Relaxed structures: P4/mmm TiAl(001) on C2/m Ga4GeO8(001)

9 cells of TiAl(001) on 4 of Ga4GeO8(001), with [120] along [110]; the film is strained by +4.1% and −0.7% in the plane and −1.9% along its normal. The learned potential PET-MAD placed the film on the substrate, for up to three pairs of terminations. DFT then relaxed up to 6 Å on each side of the interface, with the rest of the substrate held and the rest of the film rigid, and the same atoms of each slab alone.

The interface (27 Al, 48 Ga, 12 Ge, 96 O and 27 Ti atoms), relaxed in r2SCAN+rVV10:
210
Lattice="-1.5036 6.0915 0 -12.0285 0 0 0 0 48" pbc="T T F"
O -10.522 1.301 7.198
O -7.515 1.301 7.198
O -4.508 1.301 7.198
O -1.501 1.301 7.198
O -10.524 4.704 7.903
O -7.517 4.704 7.903
O -4.51 4.704 7.903
O -1.503 4.704 7.903
Ga -12.027 5.843 8.111
Ga -9.02 5.843 8.111
Ga -6.013 5.843 8.111
Ga -3.006 5.843 8.111
Ga -10.524 2.783 8.223
Ga -7.517 2.783 8.223
Ga -4.51 2.783 8.223
Ga -1.503 2.783 8.223
O -12.028 2.647 9.284
O -9.021 2.647 9.284
O -6.014 2.647 9.284
O -3.007 2.647 9.284
O -10.526 0.387 9.957
O -7.518 0.387 9.957
O -4.511 0.387 9.957
O -1.504 0.387 9.957
Ge -12.029 1.395 10.705
Ge -9.022 1.395 10.705
Ge -6.015 1.395 10.705
Ge -3.007 1.395 10.705
O -10.525 2.438 11.313
O -7.518 2.438 11.313
O -4.511 2.438 11.313
O -1.504 2.438 11.313
O -12.028 0.586 12.365
O -9.021 0.586 12.365
O -6.014 0.586 12.365
O -3.007 0.586 12.365
Ga -10.525 3.35 12.872
Ga -7.518 3.35 12.872
Ga -4.511 3.35 12.872
Ga -1.504 3.35 12.872
O -12.028 4.364 13.05
O -9.021 4.364 13.05
O -6.014 4.364 13.05
O -3.007 4.364 13.05
Ga -10.525 0.167 13.482
Ga -7.518 0.167 13.482
Ga -4.511 0.167 13.482
Ga -1.504 0.167 13.482
O -10.525 2.085 14.257
O -7.518 2.085 14.257
O -4.511 2.085 14.257
O -1.504 2.085 14.257
O -10.525 6.044 14.84
O -7.518 6.044 14.84
O -4.511 6.044 14.84
O -1.504 6.044 14.84
Ga -12.028 1.87 15.614
Ga -9.021 1.87 15.614
Ga -6.014 1.87 15.614
Ga -3.007 1.87 15.614
O -12.028 3.765 16.047
O -9.021 3.765 16.047
O -6.014 3.765 16.047
O -3.007 3.765 16.047
Ga -10.525 4.779 16.225
Ga -7.518 4.779 16.225
Ga -4.511 4.779 16.225
Ga -1.504 4.779 16.225
O -10.525 1.452 16.732
O -7.518 1.452 16.732
O -4.511 1.452 16.732
O -1.504 1.452 16.732
O -10.525 5.65 17.852
O -7.518 5.65 17.852
O -4.511 5.65 17.852
O -1.504 5.65 17.852
Ge -10.525 0.679 18.392
Ge -7.518 0.679 18.392
Ge -4.511 0.679 18.392
Ge -1.504 0.679 18.392
O -12.028 1.8 18.933
O -9.021 1.8 18.933
O -6.014 1.8 18.933
O -3.007 1.8 18.933
O -12.028 5.998 20.053
O -9.021 5.998 20.053
O -6.014 5.998 20.053
O -3.007 5.998 20.053
Ga -12.028 2.67 20.559
Ga -9.021 2.67 20.559
Ga -6.014 2.67 20.559
Ga -3.007 2.67 20.559
O -10.525 3.685 20.738
O -7.518 3.685 20.738
O -4.511 3.685 20.738
O -1.504 3.685 20.738
Ga -10.525 5.58 21.17
Ga -7.518 5.58 21.17
Ga -4.511 5.58 21.17
Ga -1.504 5.58 21.17
O -12.028 1.406 21.945
O -9.021 1.406 21.945
O -6.014 1.406 21.945
O -3.007 1.406 21.945
O -12.028 5.364 22.528
O -9.021 5.364 22.528
O -6.014 5.364 22.528
O -3.007 5.364 22.528
Ga -10.525 1.191 23.302
Ga -7.518 1.191 23.302
Ga -4.511 1.191 23.302
Ga -1.504 1.191 23.302
O -10.525 3.086 23.735
O -7.518 3.086 23.735
O -4.511 3.086 23.735
O -1.504 3.086 23.735
Ga -12.028 4.1 23.913
Ga -9.021 4.1 23.913
Ga -6.014 4.1 23.913
Ga -3.007 4.1 23.913
O -12.02 0.736 24.39
O -9.021 0.737 24.394
O -6.017 0.732 24.385
O -3.006 0.735 24.383
O -9.027 4.945 25.569
O -12.024 4.95 25.571
O -6.015 4.953 25.559
O -3.001 4.957 25.554
Ge -12.025 0.009 26.066
Ge -9.015 0.013 26.07
Ge -6.01 0.011 26.06
Ge -3.002 0.013 26.057
O -10.514 1.135 26.545
O -7.511 1.133 26.528
O -4.508 1.14 26.509
O -1.489 1.138 26.503
O -4.519 5.542 27.814
O -7.538 5.552 27.834
O -2.937 3.213 27.864
O -10.525 5.555 27.868
O -1.502 5.573 27.855
Ga -4.456 2.241 27.955
Ga -1.474 2.16 28.003
O -11.971 3.141 28.009
O -8.964 3.081 28.015
O -6.014 3.165 27.966
Ga -10.485 2.088 28.095
Ga -7.448 2.058 28.095
Ga -9.03 4.802 28.832
Ga -12.074 4.862 28.866
Ga -6.044 4.906 28.852
Ga -3.061 4.907 28.882
O -1.403 1.342 29.668
O -4.398 1.591 29.698
O -7.425 1.462 29.884
O -10.397 1.672 29.938
Ti -9.117 0.134 30.998
Ti -12.016 0.736 31.001
Ti -2.882 1.391 30.956
Ti -5.732 2.093 31.045
Ti -8.567 2.804 31.047
Ti -11.261 3.405 31.1
Ti -7.818 5.515 31.13
Ti -2.057 4.114 31.25
Ti -4.926 4.782 31.287
Al -4.581 0.435 33.038
Al -0.984 2.381 33.032
Al -3.874 3.047 33.042
Al -6.787 3.77 33.03
Al -9.579 4.49 33.022
Al -12.327 5.172 33.016
Al -3.169 5.854 33.041
Al -7.441 1.095 33.072
Al -10.204 1.742 33.084
Ti -11.975 0.73 35.031
Ti -2.789 1.413 35.027
Ti -5.644 2.099 35.022
Ti -8.485 2.778 35.048
Ti -11.309 3.446 35.026
Ti -2.104 4.108 34.981
Ti -4.965 4.8 34.98
Ti -7.814 5.483 35.018
Ti -9.143 0.059 35.053
Al -4.547 0.399 37.014
Al -7.387 1.076 37.014
Al -10.227 1.753 37.014
Al -1.038 2.43 37.014
Al -3.878 3.107 37.014
Al -6.718 3.783 37.014
Al -9.559 4.46 37.014
Al -12.399 5.137 37.014
Al -3.21 5.814 37.014
Ti -9.14 0.062 39.006
Ti -11.98 0.739 39.006
Ti -2.792 1.416 39.006
Ti -5.632 2.093 39.006
Ti -8.472 2.769 39.006
Ti -11.312 3.446 39.006
Ti -2.123 4.123 39.006
Ti -4.963 4.8 39.006
Ti -7.803 5.477 39.006
Al -4.546 0.402 40.868
Al -7.386 1.079 40.868
Al -10.227 1.756 40.868
Al -1.038 2.433 40.868
Al -3.878 3.11 40.868
Al -6.718 3.787 40.868
Al -9.558 4.463 40.868
Al -12.398 5.14 40.868
Al -3.21 5.817 40.868

The strained slab of P4/mmm TiAl(001) alone (27 Al and 27 Ti atoms), relaxed in r2SCAN+rVV10:
54
Lattice="-1.5036 6.0915 0 -12.0285 0 0 0 0 23.04" pbc="T T F"
Ti -9.102 0.061 6.629
Ti -11.944 0.736 6.629
Ti -2.754 1.413 6.629
Ti -5.593 2.09 6.629
Ti -8.434 2.767 6.629
Ti -11.275 3.445 6.628
Ti -2.086 4.122 6.629
Ti -4.926 4.798 6.629
Ti -7.765 5.475 6.629
Al -4.508 0.398 8.523
Al -7.348 1.075 8.523
Al -10.189 1.752 8.522
Al -1 2.429 8.522
Al -3.84 3.106 8.523
Al -6.68 3.782 8.523
Al -9.52 4.459 8.522
Al -12.36 5.136 8.523
Al -3.172 5.813 8.523
Ti -9.102 0.06 10.525
Ti -11.942 0.737 10.526
Ti -2.754 1.414 10.526
Ti -5.594 2.09 10.526
Ti -8.434 2.767 10.525
Ti -11.274 3.444 10.525
Ti -2.086 4.121 10.526
Ti -4.926 4.798 10.526
Ti -7.766 5.474 10.526
Al -4.508 0.398 12.503
Al -7.348 1.075 12.503
Al -10.188 1.752 12.503
Al -1 2.428 12.503
Al -3.84 3.105 12.503
Al -6.68 3.782 12.503
Al -9.52 4.459 12.503
Al -12.36 5.136 12.503
Al -3.171 5.813 12.503
Ti -9.101 0.061 14.496
Ti -11.941 0.738 14.496
Ti -2.753 1.414 14.496
Ti -5.593 2.091 14.496
Ti -8.433 2.768 14.496
Ti -11.273 3.445 14.496
Ti -2.084 4.122 14.496
Ti -4.924 4.799 14.496
Ti -7.765 5.475 14.496
Al -4.508 0.401 16.357
Al -7.348 1.078 16.357
Al -10.188 1.755 16.357
Al -0.999 2.432 16.357
Al -3.839 3.108 16.357
Al -6.679 3.785 16.357
Al -9.52 4.462 16.357
Al -12.36 5.139 16.357
Al -3.171 5.816 16.357

The interface (27 Al, 48 Ga, 12 Ge, 96 O and 27 Ti atoms), relaxed in r2SCAN+rVV10:
210
Lattice="-1.5036 6.0915 0 -12.0285 0 0 0 0 48" pbc="T T F"
O -10.522 1.301 7.117
O -7.515 1.301 7.117
O -4.508 1.301 7.117
O -1.501 1.301 7.117
O -10.524 4.704 7.821
O -7.517 4.704 7.821
O -4.51 4.704 7.821
O -1.503 4.704 7.821
Ga -12.027 5.843 8.029
Ga -9.02 5.843 8.029
Ga -6.013 5.843 8.029
Ga -3.006 5.843 8.029
Ga -10.524 2.783 8.142
Ga -7.517 2.783 8.142
Ga -4.51 2.783 8.142
Ga -1.503 2.783 8.142
O -12.028 2.647 9.202
O -9.021 2.647 9.202
O -6.014 2.647 9.202
O -3.007 2.647 9.202
O -10.526 0.387 9.874
O -7.518 0.387 9.874
O -4.511 0.387 9.874
O -1.504 0.387 9.874
Ge -12.029 1.395 10.623
Ge -9.022 1.395 10.623
Ge -6.015 1.395 10.623
Ge -3.007 1.395 10.623
O -10.525 2.438 11.231
O -7.518 2.438 11.231
O -4.511 2.438 11.231
O -1.504 2.438 11.231
O -12.028 0.586 12.283
O -9.021 0.586 12.283
O -6.014 0.586 12.283
O -3.007 0.586 12.283
Ga -10.525 3.35 12.79
Ga -7.518 3.35 12.79
Ga -4.511 3.35 12.79
Ga -1.504 3.35 12.79
O -12.028 4.364 12.968
O -9.021 4.364 12.968
O -6.014 4.364 12.968
O -3.007 4.364 12.968
Ga -10.525 0.167 13.4
Ga -7.518 0.167 13.4
Ga -4.511 0.167 13.4
Ga -1.504 0.167 13.4
O -10.525 2.085 14.175
O -7.518 2.085 14.175
O -4.511 2.085 14.175
O -1.504 2.085 14.175
O -10.525 6.044 14.758
O -7.518 6.044 14.758
O -4.511 6.044 14.758
O -1.504 6.044 14.758
Ga -12.028 1.87 15.532
Ga -9.021 1.87 15.532
Ga -6.014 1.87 15.532
Ga -3.007 1.87 15.532
O -12.028 3.765 15.965
O -9.021 3.765 15.965
O -6.014 3.765 15.965
O -3.007 3.765 15.965
Ga -10.525 4.779 16.143
Ga -7.518 4.779 16.143
Ga -4.511 4.779 16.143
Ga -1.504 4.779 16.143
O -10.525 1.452 16.65
O -7.518 1.452 16.65
O -4.511 1.452 16.65
O -1.504 1.452 16.65
O -10.525 5.65 17.769
O -7.518 5.65 17.769
O -4.511 5.65 17.769
O -1.504 5.65 17.769
Ge -10.525 0.679 18.31
Ge -7.518 0.679 18.31
Ge -4.511 0.679 18.31
Ge -1.504 0.679 18.31
O -12.028 1.8 18.851
O -9.021 1.8 18.851
O -6.014 1.8 18.851
O -3.007 1.8 18.851
O -12.028 5.998 19.971
O -9.021 5.998 19.971
O -6.014 5.998 19.971
O -3.007 5.998 19.971
Ga -12.028 2.67 20.477
Ga -9.021 2.67 20.477
Ga -6.014 2.67 20.477
Ga -3.007 2.67 20.477
O -10.525 3.685 20.656
O -7.518 3.685 20.656
O -4.511 3.685 20.656
O -1.504 3.685 20.656
Ga -10.525 5.58 21.088
Ga -7.518 5.58 21.088
Ga -4.511 5.58 21.088
Ga -1.504 5.58 21.088
O -12.028 1.406 21.862
O -9.021 1.406 21.862
O -6.014 1.406 21.862
O -3.007 1.406 21.862
O -12.028 5.364 22.446
O -9.021 5.364 22.446
O -6.014 5.364 22.446
O -3.007 5.364 22.446
Ga -10.525 1.191 23.22
Ga -7.518 1.191 23.22
Ga -4.511 1.191 23.22
Ga -1.504 1.191 23.22
O -10.525 3.086 23.652
O -7.518 3.086 23.652
O -4.511 3.086 23.652
O -1.504 3.086 23.652
Ga -12.028 4.1 23.831
Ga -9.021 4.1 23.831
Ga -6.014 4.1 23.831
Ga -3.007 4.1 23.831
O -9.014 0.731 24.308
O -12.028 0.751 24.308
O -6.009 0.751 24.324
O -3.016 0.763 24.324
O -12.023 4.945 25.465
O -9.003 4.944 25.48
O -6.011 4.968 25.489
O -3.001 4.97 25.46
Ge -12.013 0 25.968
Ge -6.018 0.019 26.004
Ge -3.004 0.021 25.989
Ge -10.508 6.082 25.98
O -10.507 1.091 26.44
O -7.51 1.108 26.481
O -4.534 1.136 26.536
O -1.506 1.106 26.465
O -12.038 3.14 27.748
O -3.037 3.239 27.712
O -10.488 5.447 27.728
O -4.504 5.501 27.739
O -1.46 5.528 27.733
O -7.533 5.528 27.796
Ga -1.554 2.217 27.904
O -9.043 3.008 27.887
Ga -10.59 2.078 27.97
Ga -4.565 2.294 27.963
Ga -7.58 1.952 28.113
O -6.18 3.134 28.051
Ga -9.009 4.741 28.741
Ga -11.992 4.819 28.701
Ga -2.966 4.901 28.707
Ga -6.014 4.951 28.779
O -7.791 0.954 29.69
O -10.74 1.316 29.662
O -1.606 1.731 29.699
O -4.49 2.18 29.843
Al -12.189 1.551 30.843
Al -9.351 1.031 30.863
Al -2.982 2.123 30.904
Al -6.723 0.308 31.129
Al -5.698 2.886 31.119
Al -8.818 3.821 31.145
Al -11.663 4.397 31.142
Al -2.51 4.913 31.159
Al -5.356 5.528 31.172
Ti -2.06 0.558 33.048
Ti -7.697 2.025 33.012
Ti -10.545 2.656 32.989
Ti -1.354 3.244 33.022
Ti -12.777 6.06 33.039
Ti -4.874 1.202 33.088
Ti -4.189 3.902 33.115
Ti -7.078 4.66 33.108
Ti -9.949 5.446 33.075
Al -6.661 0.274 35.039
Al -9.501 0.972 35.024
Al -12.312 1.616 35.02
Al -3.099 2.259 35.039
Al -5.964 2.951 35.041
Al -8.835 3.66 35.026
Al -11.659 4.327 35.011
Al -2.442 4.981 35.025
Al -5.286 5.651 35.046
Ti -2.044 0.597 36.977
Ti -4.884 1.273 36.977
Ti -7.724 1.95 36.977
Ti -10.564 2.627 36.977
Ti -1.376 3.304 36.977
Ti -4.216 3.981 36.977
Ti -7.056 4.657 36.977
Ti -9.896 5.334 36.977
Ti -12.736 6.011 36.977
Al -6.639 0.261 38.962
Al -9.479 0.937 38.962
Al -12.319 1.614 38.962
Al -3.13 2.291 38.962
Al -5.97 2.968 38.962
Al -8.81 3.645 38.962
Al -11.651 4.322 38.962
Al -2.462 4.998 38.962
Al -5.302 5.675 38.962
Ti -2.048 0.596 40.837
Ti -4.888 1.273 40.837
Ti -7.728 1.95 40.837
Ti -10.568 2.627 40.837
Ti -1.379 3.304 40.837
Ti -4.219 3.98 40.837
Ti -7.059 4.657 40.837
Ti -9.899 5.334 40.837
Ti -12.74 6.011 40.837

The strained slab of P4/mmm TiAl(001) alone (27 Al and 27 Ti atoms), relaxed in r2SCAN+rVV10:
54
Lattice="-1.5036 6.0915 0 -12.0285 0 0 0 0 23.04" pbc="T T F"
Al -6.602 0.239 6.631
Al -9.443 0.916 6.631
Al -12.283 1.593 6.631
Al -3.094 2.269 6.631
Al -5.934 2.946 6.631
Al -8.774 3.623 6.631
Al -11.614 4.3 6.631
Al -2.426 4.977 6.631
Al -5.266 5.654 6.631
Ti -2.008 0.577 8.477
Ti -4.848 1.254 8.477
Ti -7.688 1.931 8.477
Ti -10.528 2.608 8.477
Ti -1.34 3.285 8.477
Ti -4.18 3.962 8.477
Ti -7.02 4.638 8.477
Ti -9.86 5.315 8.477
Ti -12.7 5.992 8.477
Al -6.602 0.239 10.516
Al -9.442 0.916 10.516
Al -12.283 1.593 10.516
Al -3.094 2.269 10.516
Al -5.934 2.946 10.516
Al -8.774 3.623 10.516
Al -11.614 4.3 10.516
Al -2.426 4.977 10.516
Al -5.266 5.654 10.516
Ti -2.008 0.577 12.499
Ti -4.848 1.254 12.499
Ti -7.688 1.931 12.499
Ti -10.528 2.608 12.499
Ti -1.34 3.285 12.499
Ti -4.18 3.962 12.499
Ti -7.02 4.638 12.499
Ti -9.86 5.315 12.499
Ti -12.7 5.992 12.499
Al -6.603 0.242 14.484
Al -9.443 0.918 14.484
Al -12.283 1.595 14.484
Al -3.095 2.272 14.484
Al -5.935 2.949 14.484
Al -8.775 3.626 14.484
Al -11.615 4.303 14.484
Al -2.426 4.979 14.484
Al -5.266 5.656 14.484
Ti -2.012 0.577 16.359
Ti -4.852 1.254 16.359
Ti -7.692 1.931 16.359
Ti -10.532 2.608 16.359
Ti -1.344 3.285 16.359
Ti -4.184 3.961 16.359
Ti -7.024 4.638 16.359
Ti -9.864 5.315 16.359
Ti -12.704 5.992 16.359
